Relaxed structures from a DFT study of interstitial H near the interface of Si4O5N2 on Si(001)

They can include metastable forms and reference structures, such as a clean host or a free molecule. Learned potentials proposed many of the starting structures, and made any amorphous part.

A periodic cell (H7N22O54Si154, charge +1), relaxed in r2SCAN:
237
Lattice="11.5491 0 0 0 11.5491 0 -0.5436 -0.5228 28.8671" pbc="T T T"
O 10.927 7.314 0.177
O 3.316 11.343 0.319
O 0.407 11.37 0.298
Si 10.313 11.422 0.506
Si 9.309 3.853 0.58
O 5.152 6.033 0.589
Si 4.957 11.262 0.619
Si 2.219 3.567 0.66
Si 4.58 7.546 0.651
Si 5.218 3.289 0.829
Si 9.481 7.463 1.015
Si 2.281 7.604 1.011
Si 1.859 11.368 1.115
Si 9.575 1.8 1.811
O 5.569 8.084 1.832
Si 5.483 5.248 2.032
Si 1.805 5.541 2.015
Si 9.564 9.595 1.965
Si 5.503 1.464 2.134
Si 1.852 1.841 2.233
Si 9.385 5.529 2.233
Si 5.546 9.676 2.276
Si 1.829 9.44 2.372
Si 7.598 1.74 3.258
Si 11.367 1.878 3.409
Si 7.396 5.627 3.413
Si 11.416 5.576 3.419
Si 7.626 9.674 3.383
Si 3.661 5.579 3.496
Si 11.352 9.476 3.51
Si 3.715 1.744 3.623
Si 3.701 9.587 3.728
Si 7.506 3.672 4.725
Si 7.507 7.633 4.693
Si 11.38 -0.08 4.777
Si 7.598 -0.043 4.809
Si 11.366 7.518 4.799
Si 3.712 3.708 4.905
Si 11.391 3.725 4.853
Si 3.712 7.534 4.857
Si 3.66 -0.08 5.04
Si 9.417 7.557 6.12
Si 1.688 -0.087 6.241
Si 5.676 -0.091 6.207
Si 9.492 -0.083 6.182
Si 1.76 3.71 6.224
Si 5.655 3.703 6.206
Si 9.424 3.725 6.151
Si 1.749 7.56 6.164
Si 5.651 7.585 6.169
Si 5.653 5.661 7.539
Si 9.422 5.657 7.524
Si 1.738 9.498 7.512
Si 5.639 9.514 7.528
Si 9.463 9.502 7.493
Si 1.742 1.809 7.597
Si 5.642 1.799 7.579
Si 9.47 1.819 7.557
Si 1.753 5.662 7.556
Si 3.68 9.531 8.848
Si -0.167 1.806 8.94
Si 3.697 1.795 8.903
Si 7.552 1.795 8.928
Si 3.7 5.684 8.898
Si 7.537 5.668 8.934
Si 11.361 5.662 8.898
Si -0.162 9.51 8.868
Si 7.554 9.521 8.888
Si 3.68 3.729 10.232
Si -0.144 7.619 10.235
Si 3.694 7.648 10.247
Si -0.145 -0.144 10.278
Si 3.676 -0.131 10.254
Si 7.541 -0.128 10.295
Si -0.164 3.73 10.266
Si 7.527 3.721 10.258
Si 7.547 7.623 10.266
Si 5.577 -0.119 11.632
Si 9.483 -0.135 11.638
Si 1.773 3.703 11.616
Si 9.449 3.7 11.588
Si 5.589 3.753 11.592
Si 1.771 7.615 11.623
Si 5.615 7.685 11.623
Si 9.495 7.659 11.583
Si 1.787 -0.139 11.661
Si 9.567 5.683 12.795
Si 5.498 1.822 12.948
Si 1.856 5.65 12.916
Si 5.625 5.72 12.88
Si 1.729 1.785 13.027
Si 9.458 1.786 12.983
Si 1.776 9.507 13.068
Si 9.454 9.532 13.05
Si 5.581 9.581 13.099
Si 7.646 5.818 14.043
Si 7.451 1.805 14.227
Si -0.098 5.593 14.173
Si 3.769 5.659 14.319
Si -0.208 1.798 14.41
Si 3.637 1.816 14.423
Si -0.181 9.533 14.421
Si 3.675 9.417 14.515
Si 7.544 9.62 14.481
Si 7.648 3.863 15.253
Si -0.035 7.477 15.526
Si 7.577 7.582 15.619
Si -0.017 3.772 15.689
Si 3.438 -0.139 15.753
Si 11.115 -0.1 15.84
Si 7.141 0.073 15.82
Si 3.767 3.78 15.765
Si 3.812 7.434 15.899
Si 9.464 4.046 16.708
Si 5.902 4.278 16.68
Si 9.582 7.27 16.774
Si 5.867 6.67 16.96
Si 1.752 6.911 16.951
Si 1.524 0.215 17.074
H 1.611 1.71 17.078
Si 1.867 4.404 17.071
Si 5.213 -0.214 17.225
O 8.034 0.907 17.352
N 9.421 5.627 17.353
Si 9.604 0.191 17.722
H 9.287 3.156 17.876
O 6.59 3.451 17.984
O 5.149 9.944 18.139
O 1.384 7.84 18.262
N 5.469 1.112 18.362
Si 6.968 1.933 18.354
N 9.816 7.789 18.44
O 6.298 6.845 18.532
O 9.294 10.395 18.549
O 2.009 3.691 18.554
O 10.306 1.266 18.696
Si 9.762 6.128 18.931
Si 1.783 -0.059 19.41
O 11.169 5.507 19.45
Si 9.31 9.03 19.468
N 3.488 -0.156 19.645
Si 4.343 9.88 19.58
Si 1.74 8.372 19.744
O 3.349 8.617 19.701
Si 4.49 1.254 19.787
O 7.639 1.895 19.804
Si 7.147 7.01 19.904
N 1.089 1.508 20.045
N 7.735 8.635 20.018
Si 1.966 3.055 20.054
N 8.545 5.949 20.1
N 1.097 9.993 20.075
Si 10.932 1.42 20.2
N 3.526 2.518 20.572
O 1.304 7.125 20.744
Si 0.442 5.703 20.841
O 10.259 9.132 20.827
O 5.378 9.726 20.803
O 7.616 11.122 20.921
O 10.603 0.08 21.02
O 10.229 2.628 21.004
O 1.354 4.314 20.973
H 6.157 6.751 20.95
Si 6.965 9.669 21.122
Si 7.134 1.091 21.153
Si -0.152 10.236 21.244
N 5.452 1.189 21.253
Si 9.027 5.664 21.725
N 10.75 5.845 22.049
H 3.069 0.483 22.101
Si 3.987 1.622 22.08
O 8.566 4.196 22.224
Si 9.245 2.743 22.312
O 8 1.707 22.354
O 8.112 6.717 22.539
O 7.233 9.218 22.651
O 0.54 10.383 22.703
O 5.628 7.343 23.392
Si 7.205 7.763 23.355
O 4.034 2.058 23.645
O 10.101 2.498 23.639
Si 10.965 6.157 23.741
H 1.234 4.691 23.775
O 10.822 7.746 24.079
Si 1.007 10.922 24.192
N 0.866 5.456 24.325
O 3.226 8.089 24.343
O 2.513 -0.019 24.359
H 7.076 4.371 24.361
O 9.645 5.534 24.47
O 0.042 0.591 24.622
Si 4.696 7.492 24.71
Si 3.607 1.058 24.915
N 7.835 7.728 24.941
Si 10.47 1.689 24.986
N 0.882 9.51 25.144
N 7.111 4.951 25.188
Si 8.391 6.074 25.348
Si 10.912 8.765 25.349
O 4.924 0.268 25.422
O 4.587 6.02 25.416
O 9.791 9.923 25.423
Si 2.2 8.518 25.549
O 9.202 0.927 25.637
N 5.38 8.616 25.82
O 11.001 2.8 26.014
Si 1.36 5.56 25.981
Si 7.059 8.826 26.044
N 7.276 10.547 26.023
O 3.045 1.976 26.118
Si 5.738 5.146 26.191
O 1.808 7.094 26.219
Si 8.901 11.009 26.254
O 2.488 4.484 26.414
Si 5.943 -0.08 26.656
O 10.879 7.928 26.726
O 2.967 9.399 26.652
N 5.111 3.67 26.804
Si 3.416 3.297 27.022
N 0.018 5.273 27.027
N 8.881 6.154 26.968
Si 4.459 9.109 27.172
O 6.503 1.298 27.3
Si -0.378 3.636 27.377
O 6.305 6.036 27.436
Si 10.47 6.525 27.442
O 7.457 8.385 27.562
O 9.228 10.991 27.844
Si 6.099 2.752 27.931
N 5.109 10.543 27.88
Si 7.634 6.802 27.966
O 0.749 2.841 28.205
O 4.376 7.895 28.216
O 9.922 3.626 28.367
O 7.459 3.445 28.464
H 1.221 7.33 28.523
N 3.211 2.987 28.735

A periodic cell (H7N22O54Si154, net moment 1 μB), relaxed in r2SCAN:
237
Lattice="11.5491 0 0 0 11.5491 0 -0.5436 -0.5228 28.8671" pbc="T T T"
O 10.917 7.302 0.177
O 3.309 11.335 0.322
O 0.4 11.362 0.299
Si 10.306 11.42 0.504
Si 9.3 3.851 0.581
O 5.152 6.028 0.593
Si 4.951 11.258 0.624
Si 2.213 3.57 0.675
Si 4.578 7.54 0.654
Si 5.211 3.287 0.834
Si 9.471 7.457 1.014
Si 2.278 7.597 1.014
Si 1.852 11.363 1.117
Si 9.566 1.794 1.809
O 5.565 8.078 1.835
Si 5.479 5.244 2.039
Si 1.8 5.539 2.026
Si 9.556 9.589 1.964
Si 5.496 1.458 2.135
Si 1.846 1.833 2.237
Si 9.376 5.525 2.235
Si 5.541 9.67 2.281
Si 1.823 9.434 2.374
Si 7.591 1.73 3.261
Si 11.357 1.865 3.406
Si 7.391 5.619 3.42
Si 11.406 5.569 3.423
Si 7.62 9.665 3.388
Si 3.657 5.572 3.504
Si 11.344 9.466 3.51
Si 3.708 1.731 3.627
Si 3.695 9.577 3.732
Si 7.499 3.661 4.729
Si 7.502 7.624 4.702
Si 7.593 -0.053 4.815
Si 11.377 3.71 4.846
Si 11.359 7.51 4.804
Si 11.371 11.457 4.779
Si 3.705 3.695 4.905
Si 3.706 7.525 4.865
Si 3.653 -0.092 5.046
Si 9.412 7.546 6.129
Si 1.679 -0.104 6.244
Si 5.669 -0.103 6.214
Si 9.487 -0.094 6.188
Si 1.745 3.688 6.212
Si 5.646 3.69 6.208
Si 9.418 3.712 6.153
Si 1.741 7.546 6.17
Si 5.644 7.574 6.177
Si 1.736 5.633 7.543
Si 5.643 5.645 7.543
Si 9.418 5.641 7.527
Si 1.729 9.484 7.521
Si 5.631 9.503 7.537
Si 9.457 9.491 7.503
Si 1.73 1.796 7.594
Si 5.634 1.789 7.585
Si 9.464 1.808 7.563
Si 3.683 1.782 8.901
Si 7.546 1.783 8.933
Si 11.378 1.793 8.945
Si 3.673 5.646 8.884
Si 7.531 5.647 8.934
Si 11.358 5.641 8.902
Si 3.671 9.515 8.857
Si 7.547 9.507 8.896
Si 11.38 9.496 8.884
Si 3.676 3.706 10.242
Si -0.154 7.595 10.242
Si 3.653 7.602 10.221
Si -0.152 -0.151 10.29
Si 3.667 -0.136 10.256
Si 7.532 -0.139 10.301
Si -0.165 3.712 10.277
Si 7.526 3.705 10.268
Si 7.534 7.599 10.261
Si 5.565 -0.136 11.633
Si 9.474 -0.144 11.646
Si 1.773 3.694 11.632
Si 5.588 3.706 11.606
Si 9.45 3.673 11.599
Si 1.757 7.617 11.64
Si 5.569 7.608 11.57
Si 9.483 7.628 11.584
Si 1.783 -0.134 11.672
Si 9.553 5.654 12.809
Si 1.849 5.648 12.928
Si 5.624 5.675 12.884
Si 5.54 1.79 12.989
Si 9.45 1.772 13.01
Si 5.503 9.49 12.993
Si 9.43 9.504 13.031
Si 1.742 1.784 13.055
Si 1.748 9.524 13.093
Si 7.638 5.71 14.076
Si -0.107 5.609 14.186
Si 7.476 1.702 14.309
Si 3.768 5.655 14.324
Si 7.429 9.499 14.31
Si -0.202 1.804 14.427
Si 3.664 1.809 14.446
Si -0.221 9.585 14.44
Si 3.671 9.438 14.515
Si 7.655 3.775 15.345
Si -0.041 7.516 15.518
Si 7.558 7.545 15.555
Si 7.229 -0.197 15.719
Si -0.023 3.791 15.701
Si 3.533 -0.127 15.809
Si 3.778 3.787 15.78
Si 11.094 -0.049 15.901
Si 3.808 7.449 15.885
Si 5.898 4.298 16.742
Si 9.561 7.336 16.741
Si 9.486 4.088 16.78
Si 5.866 6.695 16.945
Si 1.748 6.935 16.945
Si 1.562 0.236 17.073
H 1.664 1.73 17.068
Si 1.869 4.422 17.063
Si 5.367 -0.196 17.266
N 9.428 5.702 17.339
O 8.134 1.281 17.612
Si 9.512 0.339 17.754
H 9.404 3.315 18.033
O 6.516 3.58 18.127
O 5.201 9.975 18.192
O 1.399 7.862 18.265
N 5.542 1.144 18.428
N 9.783 7.88 18.407
Si 6.994 2.075 18.495
O 6.32 6.922 18.506
O 2.013 3.725 18.555
O 9.245 10.514 18.584
O 10.42 1.285 18.72
Si 9.764 6.22 18.912
Si 1.804 -0.014 19.414
O 11.17 5.598 19.439
Si 9.292 9.127 19.445
Si 4.361 9.918 19.606
N 3.504 -0.123 19.676
Si 1.754 8.412 19.741
O 3.364 8.652 19.704
Si 4.518 1.275 19.822
Si 7.152 7.084 19.887
O 7.537 2.102 20.009
N 7.731 8.709 20.029
N 1.124 1.547 20.089
Si 1.985 3.094 20.056
N 8.553 6.024 20.089
N 1.113 10.03 20.075
Si 10.967 1.449 20.232
N 3.549 2.568 20.581
Si 0.446 5.753 20.831
O 1.313 7.173 20.755
O 10.261 9.178 20.801
H 6.162 6.808 20.931
O 5.374 9.757 20.851
O 7.596 -0.345 20.966
O 10.228 2.638 21.04
O 1.356 4.363 20.961
O 10.639 0.119 21.074
Si 6.967 9.735 21.142
Si -0.139 10.258 21.238
N 5.406 1.177 21.347
Si 7.091 1.161 21.266
Si 9.026 5.696 21.704
N 10.75 5.874 22.042
H 2.949 0.58 22.114
Si 3.934 1.663 22.099
O 8.567 4.228 22.211
Si 9.235 2.768 22.336
O 7.987 1.735 22.477
O 8.114 6.737 22.544
O 7.246 9.253 22.668
O 0.552 10.353 22.71
Si 7.208 7.789 23.348
O 5.629 7.367 23.39
O 3.991 2.083 23.676
O 10.11 2.55 23.663
Si 10.959 6.164 23.734
H 1.239 4.709 23.759
O 10.818 7.75 24.09
Si 1.001 10.917 24.188
H 7.065 4.386 24.348
N 0.859 5.458 24.323
O 3.221 8.095 24.349
O 2.505 -0.025 24.381
O 9.643 5.542 24.471
O 0.029 0.59 24.601
Si 4.694 7.501 24.706
Si 3.59 1.063 24.928
N 7.83 7.737 24.941
Si 10.47 1.697 24.981
N 7.105 4.953 25.184
N 0.875 9.514 25.161
Si 8.385 6.081 25.34
O 4.914 0.276 25.428
O 4.585 6.024 25.408
Si 10.907 8.767 25.358
O 9.784 9.924 25.429
O 9.199 0.931 25.63
Si 2.192 8.518 25.555
N 5.375 8.619 25.824
O 11.012 2.778 26.035
Si 1.35 5.558 25.977
Si 7.056 8.83 26.044
N 7.269 10.553 26.027
O 3.033 1.966 26.149
Si 5.731 5.147 26.185
O 1.799 7.091 26.221
Si 8.895 11.016 26.251
O 2.479 4.482 26.416
Si 5.934 -0.077 26.658
O 10.871 7.93 26.736
O 2.962 9.392 26.663
N 5.101 3.674 26.807
Si 3.407 3.299 27.032
N 0.009 5.27 27.025
N 8.872 6.156 26.962
Si 4.456 9.107 27.177
O 6.495 1.3 27.305
Si -0.382 3.634 27.385
O 6.296 6.036 27.433
Si 10.46 6.522 27.44
O 7.45 8.386 27.564
O 9.223 11 27.842
Si 6.089 2.754 27.933
N 5.104 10.542 27.884
Si 7.627 6.801 27.962
O 0.737 2.846 28.227
O 4.376 7.891 28.221
O 9.908 3.631 28.363
O 7.449 3.446 28.467
H 1.216 7.319 28.526
N 3.203 2.994 28.745

A periodic cell (H7N22O54Si154, charge -1), relaxed in r2SCAN:
237
Lattice="11.5491 0 0 0 11.5491 0 -0.5436 -0.5228 28.8671" pbc="T T T"
O 10.917 7.296 0.17
O 0.401 11.347 0.309
O 3.309 11.323 0.332
Si 10.306 11.411 0.518
Si 2.197 3.559 0.645
Si 9.309 3.845 0.576
O 5.149 6.025 0.596
Si 4.952 11.252 0.637
Si 4.575 7.537 0.659
Si 5.198 3.285 0.83
Si 9.473 7.45 1.013
Si 2.275 7.591 1.021
Si 1.852 11.35 1.129
Si 9.568 1.788 1.818
O 5.557 8.072 1.845
Si 5.472 5.236 2.042
Si 1.794 5.525 2.022
Si 9.557 9.578 1.976
Si 5.489 1.459 2.139
Si 1.84 1.83 2.232
Si 9.383 5.517 2.235
Si 5.538 9.663 2.297
Si 1.822 9.423 2.389
Si 7.587 1.721 3.266
Si 11.358 1.855 3.42
Si 7.391 5.604 3.42
Si 11.407 5.559 3.434
Si 7.618 9.652 3.399
Si 3.649 5.559 3.51
Si 11.343 9.454 3.526
Si 3.698 1.724 3.634
Si 3.693 9.565 3.749
Si 7.496 3.649 4.735
Si 7.499 7.608 4.71
Si 7.587 -0.064 4.824
Si 11.356 7.498 4.822
Si 11.369 11.445 4.799
Si 3.699 3.685 4.92
Si 11.379 3.701 4.864
Si 3.699 7.512 4.882
Si 3.644 11.449 5.06
Si 9.405 7.531 6.144
Si 9.477 -0.107 6.203
Si 1.745 3.679 6.241
Si 5.646 3.673 6.218
Si 9.411 3.698 6.164
Si 1.735 7.536 6.196
Si 5.643 7.554 6.191
Si 5.663 11.43 6.228
Si 1.675 11.429 6.273
Si 9.409 5.625 7.542
Si 9.442 9.476 7.52
Si 1.724 1.782 7.624
Si 5.631 1.772 7.6
Si 9.452 1.795 7.577
Si 1.737 5.627 7.577
Si 5.649 5.624 7.558
Si 1.718 9.468 7.561
Si 5.627 9.483 7.556
Si 3.685 1.763 8.927
Si 3.689 5.634 8.906
Si 11.343 5.627 8.92
Si 3.673 9.487 8.889
Si 7.538 9.484 8.928
Si 11.352 9.48 8.915
Si 7.538 1.766 8.957
Si 11.36 1.783 8.966
Si 7.531 5.625 8.961
Si -0.189 -0.158 10.318
Si 3.67 -0.16 10.283
Si 7.523 -0.156 10.33
Si -0.188 3.702 10.3
Si 3.68 3.694 10.261
Si 7.521 3.684 10.3
Si 3.693 7.576 10.268
Si 7.533 7.573 10.3
Si 11.353 7.571 10.272
Si 1.763 3.678 11.63
Si 5.583 3.713 11.637
Si 9.439 3.657 11.644
Si 1.749 7.57 11.609
Si 1.764 -0.156 11.667
Si 5.566 -0.152 11.675
Si 9.446 -0.151 11.705
Si 5.604 7.585 11.662
Si 9.454 7.579 11.659
Si 1.806 5.629 12.928
Si 9.455 5.603 12.908
Si 1.723 1.766 13.044
Si 5.522 1.796 13.005
Si 5.655 5.642 12.98
Si 1.768 9.466 13.032
Si 9.406 1.772 13.079
Si 5.576 9.494 13.078
Si 9.421 9.482 13.081
Si -0.151 5.525 14.193
Si 7.601 5.486 14.298
Si 3.717 5.67 14.313
Si -0.198 1.733 14.439
Si 7.411 1.727 14.376
Si 3.635 1.823 14.435
Si -0.16 9.459 14.39
Si 3.656 9.422 14.474
Si 7.487 9.522 14.478
Si -0.07 7.423 15.527
Si 7.563 7.476 15.592
Si 3.562 -0.147 15.735
Si -0.095 3.713 15.716
Si -0.223 -0.21 15.822
Si 3.64 3.82 15.755
Si 7.247 -0.087 15.879
Si 7.403 3.511 15.854
Si 3.756 7.475 15.871
Si 9.555 7.206 16.793
Si 9.438 3.921 16.865
Si 5.561 4.465 16.926
Si 1.723 6.888 16.941
O 8.387 0.219 17.031
Si 5.792 6.801 16.968
Si 1.681 0.176 17.056
H 1.699 1.673 17.078
Si 1.769 4.383 17.076
Si 5.306 -0.139 17.241
N 9.4 5.562 17.36
Si 9.843 -0.058 17.642
Si 6.681 2.42 18.216
H 9.501 3.202 18.153
O 5.184 10.027 18.183
N 5.32 1.26 18.304
O 1.392 7.829 18.257
O 5.842 3.868 18.458
O 6.285 7.006 18.526
N 9.851 7.686 18.469
O 10.321 1.153 18.627
O 1.945 3.689 18.571
O 9.7 10.248 18.646
Si 9.745 6.044 18.934
Si 1.8 -0.089 19.406
O 11.146 5.429 19.474
Si 9.441 8.931 19.526
Si 4.366 9.896 19.601
N 3.482 -0.172 19.721
O 7.447 2.081 19.669
Si 1.767 8.351 19.733
O 3.376 8.614 19.692
Si 4.439 1.284 19.762
Si 7.157 7.059 19.886
N 1.066 1.466 20.025
N 7.825 8.653 20.029
Si 10.905 1.34 20.133
Si 1.918 3.028 20.06
N 8.515 5.935 20.106
N 1.116 9.961 20.081
N 3.464 2.511 20.602
O 1.327 7.085 20.723
O 7.591 -0.347 20.752
Si 0.439 5.679 20.837
O 5.421 9.685 20.807
O 10.203 2.567 20.928
H 6.177 6.816 20.947
O 10.345 9.015 20.927
O 10.609 0.026 21.026
Si 7.08 1.182 20.975
O 1.324 4.284 21.009
Si 7.021 9.733 21.062
N 5.411 1.185 21.227
Si -0.119 10.198 21.254
Si 9.018 5.666 21.718
N 10.746 5.865 22.046
H 3.049 0.471 22.144
Si 3.967 1.608 22.066
O 7.96 1.715 22.226
Si 9.228 2.707 22.233
O 8.604 4.191 22.23
O 8.116 6.716 22.563
O 7.311 9.284 22.611
O 0.578 10.379 22.718
Si 7.236 7.831 23.319
O 5.649 7.432 23.38
O 4.037 2.054 23.644
O 10.067 2.428 23.579
H 1.296 4.772 23.728
Si 10.965 6.172 23.725
O 10.823 7.759 24.087
Si 1.019 10.924 24.197
H 7.072 4.413 24.328
N 0.866 5.471 24.319
O 2.521 -0.025 24.395
O 3.231 8.108 24.351
O 9.659 5.551 24.481
O 0.048 0.587 24.637
Si 4.712 7.524 24.695
Si 3.616 1.067 24.909
Si 10.46 1.685 24.949
N 7.841 7.762 24.927
N 7.115 4.967 25.173
N 0.886 9.517 25.166
Si 8.39 6.101 25.325
O 4.925 0.275 25.442
O 4.604 6.039 25.383
Si 10.917 8.771 25.357
O 9.794 9.929 25.439
O 9.207 0.932 25.647
Si 2.203 8.522 25.56
N 5.384 8.627 25.833
O 10.983 2.819 25.966
Si 1.355 5.566 25.972
Si 7.065 8.839 26.043
N 7.278 10.56 26.038
O 3.051 1.986 26.116
Si 5.741 5.158 26.172
O 1.812 7.096 26.227
Si 8.904 11.017 26.263
O 2.488 4.496 26.411
Si 5.941 -0.074 26.671
O 10.881 7.931 26.735
O 2.971 9.393 26.672
N 5.109 3.687 26.803
Si 3.414 3.307 27.016
N 0.009 5.271 27.014
N 8.872 6.166 26.953
Si 4.464 9.109 27.186
O 6.499 1.307 27.317
Si -0.394 3.631 27.345
O 6.298 6.044 27.426
Si 10.461 6.524 27.432
O 7.458 8.39 27.562
Si 6.087 2.764 27.938
N 5.111 10.543 27.898
O 9.226 10.995 27.855
Si 7.63 6.805 27.959
O 0.732 2.838 28.182
O 4.382 7.891 28.229
O 9.902 3.605 28.333
O 7.442 3.455 28.484
H 1.212 7.319 28.534
N 3.196 2.989 28.729

A periodic cell (H7N22O54Si154, charge +1), relaxed in HSE06:
237
Lattice="11.5491 0 0 0 11.5491 0 -0.5436 -0.5228 28.8671" pbc="T T T"
O 10.93 7.301 0.174
O 3.311 11.336 0.338
O 0.402 11.37 0.324
Si 10.312 11.422 0.528
Si 9.31 3.841 0.584
O 5.153 6.038 0.61
Si 4.95 11.257 0.627
Si 2.216 3.573 0.67
Si 4.581 7.548 0.676
Si 5.2 3.296 0.833
Si 9.488 7.459 1.011
Si 2.283 7.599 1.039
Si 1.856 11.368 1.132
Si 9.58 1.798 1.83
O 5.567 8.085 1.856
Si 5.478 5.248 2.046
Si 1.811 5.537 2.039
Si 9.569 9.589 1.976
Si 5.497 1.466 2.136
Si 1.857 1.843 2.244
Si 9.389 5.526 2.233
Si 5.545 9.677 2.29
Si 1.828 9.441 2.389
Si 7.596 1.74 3.262
Si 11.372 1.88 3.421
Si 7.401 5.622 3.418
Si 11.416 5.574 3.429
Si 7.629 9.672 3.389
Si 3.663 5.581 3.514
Si 11.352 9.475 3.524
Si 3.718 1.745 3.634
Si 3.702 9.59 3.741
Si 7.509 3.669 4.731
Si 7.511 7.631 4.697
Si 11.382 -0.078 4.785
Si 7.601 -0.042 4.813
Si 11.368 7.516 4.808
Si 3.717 3.707 4.916
Si 11.393 3.726 4.863
Si 3.714 7.537 4.868
Si 3.662 -0.076 5.051
Si 9.418 7.557 6.125
Si 1.689 -0.085 6.247
Si 5.681 -0.09 6.211
Si 9.494 -0.079 6.186
Si 1.764 3.712 6.232
Si 5.66 3.703 6.213
Si 9.425 3.725 6.157
Si 1.751 7.561 6.17
Si 5.656 7.586 6.174
Si 5.657 5.663 7.543
Si 9.424 5.658 7.527
Si 1.741 9.501 7.514
Si 5.644 9.516 7.53
Si 9.465 9.504 7.494
Si 1.744 1.811 7.602
Si 5.647 1.799 7.584
Si 9.472 1.82 7.561
Si 1.756 5.664 7.562
Si 3.684 9.534 8.847
Si -0.165 1.809 8.943
Si 3.7 1.797 8.904
Si 7.556 1.796 8.932
Si 3.703 5.687 8.9
Si 7.54 5.672 8.938
Si 11.362 5.665 8.9
Si -0.159 9.515 8.868
Si 7.558 9.524 8.89
Si 3.683 3.731 10.229
Si -0.142 7.624 10.233
Si 3.697 7.653 10.245
Si -0.142 -0.142 10.279
Si 3.68 -0.129 10.253
Si 7.545 -0.126 10.297
Si -0.162 3.733 10.265
Si 7.53 3.724 10.257
Si 7.55 7.627 10.266
Si 5.581 -0.117 11.631
Si 9.488 -0.132 11.638
Si 1.776 3.707 11.611
Si 9.452 3.703 11.586
Si 5.592 3.755 11.587
Si 1.774 7.621 11.617
Si 5.617 7.692 11.62
Si 9.498 7.667 11.581
Si 1.791 -0.137 11.659
Si 9.573 5.689 12.787
Si 5.501 1.825 12.943
Si 1.861 5.656 12.907
Si 5.628 5.724 12.869
Si 1.731 1.789 13.02
Si 9.461 1.79 12.979
Si 1.779 9.509 13.065
Si 9.456 9.536 13.052
Si 5.586 9.584 13.098
Si 7.648 5.827 14.025
Si 7.453 1.811 14.219
Si -0.091 5.6 14.162
Si 3.774 5.661 14.306
Si -0.203 1.804 14.403
Si 3.639 1.821 14.414
Si -0.178 9.535 14.419
Si 3.677 9.417 14.509
Si 7.546 9.625 14.483
Si 7.657 3.874 15.233
Si -0.032 7.477 15.523
Si 7.582 7.579 15.609
Si 3.43 -0.135 15.739
Si -0.008 3.783 15.675
Si 11.116 -0.093 15.83
Si 7.134 0.085 15.821
Si 3.773 3.786 15.75
Si 3.821 7.43 15.885
Si 9.471 4.05 16.689
Si 5.91 4.28 16.659
Si 9.583 7.261 16.767
Si 1.764 6.908 16.937
H 1.608 1.729 17.046
Si 5.876 6.668 16.953
Si 1.522 0.234 17.059
Si 1.876 4.406 17.058
Si 5.196 -0.203 17.218
O 8.024 0.888 17.337
N 9.423 5.622 17.352
Si 9.603 0.188 17.714
H 9.299 3.138 17.84
O 6.598 3.437 17.95
O 5.138 9.957 18.128
Si 6.958 1.924 18.338
O 1.409 7.834 18.251
N 5.454 1.12 18.35
N 9.804 7.787 18.429
O 2.017 3.699 18.542
O 6.308 6.851 18.521
O 9.298 10.389 18.531
O 10.294 1.261 18.694
Si 9.756 6.132 18.929
Si 1.781 -0.051 19.395
O 11.16 5.518 19.454
Si 9.312 9.032 19.458
N 3.483 -0.149 19.633
Si 4.342 9.891 19.571
Si 1.75 8.373 19.731
O 3.355 8.625 19.699
Si 4.482 1.26 19.779
O 7.626 1.882 19.785
Si 7.15 7.02 19.897
N 1.086 1.516 20.023
Si 1.964 3.064 20.041
N 7.739 8.644 20.015
N 8.544 5.959 20.102
N 1.105 9.995 20.057
Si 10.933 1.416 20.193
N 3.517 2.519 20.567
O 1.307 7.132 20.731
Si 0.44 5.714 20.836
O 10.272 9.136 20.804
O 5.382 9.739 20.786
H 6.152 6.765 20.939
O 7.612 11.127 20.939
O 10.622 0.074 21.01
O 10.23 2.609 21.013
O 1.35 4.323 20.956
Si 7.123 1.096 21.143
Si 6.963 9.673 21.119
N 5.443 1.196 21.238
Si -0.138 10.232 21.23
Si 9.029 5.672 21.725
N 10.752 5.864 22.047
H 3.066 0.479 22.089
Si 3.981 1.621 22.071
O 8.586 4.199 22.218
O 7.98 1.726 22.339
Si 9.242 2.738 22.313
O 8.098 6.712 22.537
O 7.216 9.208 22.645
O 0.551 10.371 22.691
O 5.617 7.339 23.397
Si 7.191 7.757 23.352
O 4.037 2.047 23.636
O 10.077 2.476 23.649
Si 10.96 6.165 23.742
H 1.239 4.712 23.761
O 10.814 7.748 24.093
Si 1.007 10.913 24.182
N 0.855 5.456 24.326
O 2.504 -0.011 24.351
H 7.076 4.367 24.372
O 3.227 8.077 24.353
O 9.635 5.543 24.458
O 0.029 0.571 24.608
Si 4.696 7.485 24.721
Si 3.607 1.055 24.909
N 7.82 7.728 24.938
Si 10.466 1.67 24.991
N 0.886 9.503 25.14
N 7.113 4.951 25.194
Si 8.387 6.081 25.343
O 4.914 0.255 25.423
O 4.597 6.017 25.428
Si 10.917 8.761 25.364
O 9.788 9.907 25.461
Si 2.198 8.504 25.554
O 9.208 0.908 25.656
N 5.373 8.611 25.832
O 11.01 2.773 26.018
Si 1.352 5.55 25.979
Si 7.052 8.823 26.048
N 7.27 10.544 26.039
O 3.058 1.98 26.111
Si 5.746 5.144 26.202
O 1.803 7.081 26.22
Si 8.897 10.998 26.281
O 2.481 4.476 26.406
Si 5.928 -0.088 26.661
O 10.9 7.917 26.735
O 2.962 9.378 26.662
N 5.111 3.673 26.815
Si 3.416 3.299 27.021
N 0.01 5.257 27.021
N 8.886 6.164 26.959
Si 4.453 9.1 27.185
O 6.475 1.293 27.306
Si -0.388 3.622 27.376
O 6.317 6.027 27.448
Si 10.474 6.518 27.441
O 7.455 8.38 27.561
Si 6.085 2.745 27.942
N 5.097 10.538 27.888
O 9.218 10.989 27.87
Si 7.644 6.802 27.962
O 0.727 2.847 28.233
O 4.373 7.9 28.243
O 9.896 3.611 28.342
O 7.443 3.416 28.498
H 1.227 7.308 28.546
N 3.2 2.994 28.733
